Relaxed structures: P-3m1 Sc2C(10-10) on P63mc AlN(11-20)

3 cells of Sc2C(10-10) on 2 of AlN(11-20), with [0001] along [1-100]; the film is strained by −0.2% and −4.8% in the plane and +1.0% along its normal. The learned potential PET-MAD placed the film on the substrate, for up to three pairs of terminations. DFT then relaxed up to 6 Å on each side of the interface, with the rest of the substrate held and the rest of the film rigid, and the same atoms of each slab alone.

The interface (48 Al, 12 C, 48 N and 24 Sc atoms), relaxed in r2SCAN+rVV10:
132
Lattice="0 5.3721 0 -9.9436 0 0 0 0 43.2" pbc="T T F"
N -6.837 0.896 7.25
N -1.865 0.896 7.25
N -9.321 4.478 7.251
N -4.349 4.478 7.251
Al -5.074 0.734 7.421
Al -0.103 0.734 7.421
Al -7.559 4.64 7.418
Al -2.587 4.64 7.418
Al -7.456 1.804 8.733
Al -2.484 1.804 8.733
Al -4.971 3.568 8.732
Al 0.001 3.568 8.732
N -9.352 1.79 8.771
N -4.381 1.79 8.771
N -6.867 3.582 8.769
N -1.895 3.582 8.769
N -6.881 0.905 10.326
Al -4.981 0.891 10.345
N -1.909 0.905 10.326
Al -0.009 0.891 10.345
N -9.366 4.468 10.326
Al -7.466 4.482 10.344
N -4.394 4.468 10.326
Al -2.494 4.482 10.344
N -9.361 1.79 11.879
Al -7.466 1.794 11.881
N -4.389 1.79 11.879
Al -2.494 1.794 11.881
N -6.876 3.582 11.878
Al -4.98 3.579 11.88
N -1.904 3.582 11.878
Al -0.009 3.579 11.88
N -6.878 0.895 13.427
Al -4.98 0.895 13.427
N -1.906 0.895 13.427
Al -0.008 0.895 13.427
N -9.364 4.477 13.427
Al -7.466 4.477 13.427
N -4.392 4.477 13.427
Al -2.494 4.477 13.427
N -9.364 1.791 14.978
Al -7.466 1.791 14.978
N -4.392 1.791 14.978
Al -2.494 1.791 14.978
N -6.878 3.581 14.978
Al -4.98 3.581 14.978
N -1.906 3.581 14.978
Al -0.008 3.581 14.978
N -6.878 0.895 16.529
Al -4.98 0.895 16.529
N -1.906 0.895 16.529
Al -0.008 0.895 16.529
N -9.364 4.477 16.529
Al -7.466 4.477 16.529
N -4.392 4.477 16.529
Al -2.494 4.477 16.529
N -9.364 1.791 18.079
Al -7.466 1.791 18.079
N -4.392 1.791 18.079
Al -2.494 1.791 18.079
N -6.878 3.581 18.079
Al -4.98 3.581 18.079
N -1.906 3.581 18.079
Al -0.008 3.581 18.079
N -6.883 0.905 19.633
Al -4.98 0.892 19.599
Al -0.016 0.888 19.633
N -9.368 4.465 19.65
Al -7.472 4.485 19.627
N -4.388 4.479 19.618
Al -2.487 4.47 19.647
N -1.906 0.893 19.657
N -4.358 1.797 21.108
Al -4.978 3.567 21.145
N -9.396 1.764 21.194
Al -7.499 1.814 21.181
Al -2.467 1.779 21.244
N -6.881 3.602 21.182
N -1.899 3.583 21.214
Al -0.009 3.565 21.216
Al -5.007 0.87 22.565
N -6.859 0.954 22.703
Al -7.465 4.549 22.722
N -4.371 4.478 22.688
Al 0.001 0.851 22.78
N -9.368 4.422 22.818
Al -2.474 4.453 22.794
N -1.92 0.89 22.9
N -4.562 1.764 24.079
N -9.103 1.683 24.197
Al -5.007 3.497 24.152
Al -7.281 2.046 24.3
Al -0.04 3.287 24.323
N -1.909 3.504 24.322
N -6.837 3.855 24.328
Al -2.747 1.844 24.452
Sc -8.558 0.043 25.514
Sc -5.129 0.343 25.54
Sc -1.78 4.917 25.978
C -6.886 1.32 26.332
C -3.258 1.109 26.447
C -0.169 0.905 26.795
Sc -8.605 2.463 27.282
Sc -5.096 2.634 27.346
Sc -1.718 2.287 27.437
Sc -6.819 0.267 28.396
Sc -3.512 0.146 28.486
Sc -0.114 0.03 28.69
C -5.136 1.478 29.29
C -8.431 1.435 29.417
C -1.844 1.373 29.457
Sc -6.802 2.714 30.259
Sc -3.47 2.668 30.304
Sc -0.162 2.64 30.351
Sc -8.448 0.321 31.358
Sc -5.134 0.321 31.358
Sc -1.819 0.321 31.358
C -6.792 1.517 32.329
C -3.477 1.517 32.329
C -0.163 1.517 32.329
Sc -8.449 2.78 33.249
Sc -5.135 2.78 33.249
Sc -1.82 2.78 33.249
Sc -6.795 0.386 34.289
Sc -3.48 0.386 34.289
Sc -0.166 0.386 34.289
C -8.457 1.679 35.212
C -5.142 1.679 35.212
C -1.828 1.679 35.212
Sc -6.799 2.779 36.018
Sc -3.484 2.779 36.018
Sc -0.17 2.779 36.018

The strained slab of P-3m1 Sc2C(10-10) alone (12 C and 24 Sc atoms), relaxed in r2SCAN+rVV10:
36
Lattice="0 5.3721 0 -9.9436 0 0 0 0 24" pbc="T T F"
Sc -8.479 0.048 6.825
Sc -5.165 0.048 6.825
Sc -1.85 0.048 6.825
C -6.822 1.133 7.649
C -3.507 1.133 7.649
C -0.193 1.133 7.649
Sc -8.478 2.447 8.557
Sc -5.163 2.447 8.557
Sc -1.849 2.447 8.557
Sc -6.821 0.046 9.624
Sc -3.506 0.046 9.624
Sc -0.192 0.046 9.624
C -8.478 1.306 10.523
C -5.164 1.306 10.523
C -1.849 1.306 10.523
Sc -6.821 2.525 11.483
Sc -3.507 2.525 11.483
Sc -0.192 2.525 11.483
Sc -8.478 0.147 12.484
Sc -5.164 0.147 12.484
Sc -1.849 0.147 12.484
C -6.822 1.343 13.455
C -3.507 1.343 13.455
C -0.193 1.343 13.455
Sc -8.479 2.606 14.374
Sc -5.165 2.606 14.374
Sc -1.85 2.606 14.374
Sc -6.825 0.212 15.415
Sc -3.51 0.212 15.415
Sc -0.196 0.212 15.415
C -8.487 1.504 16.337
C -5.172 1.504 16.337
C -1.858 1.504 16.337
Sc -6.829 2.605 17.143
Sc -3.514 2.605 17.143
Sc -0.2 2.605 17.143
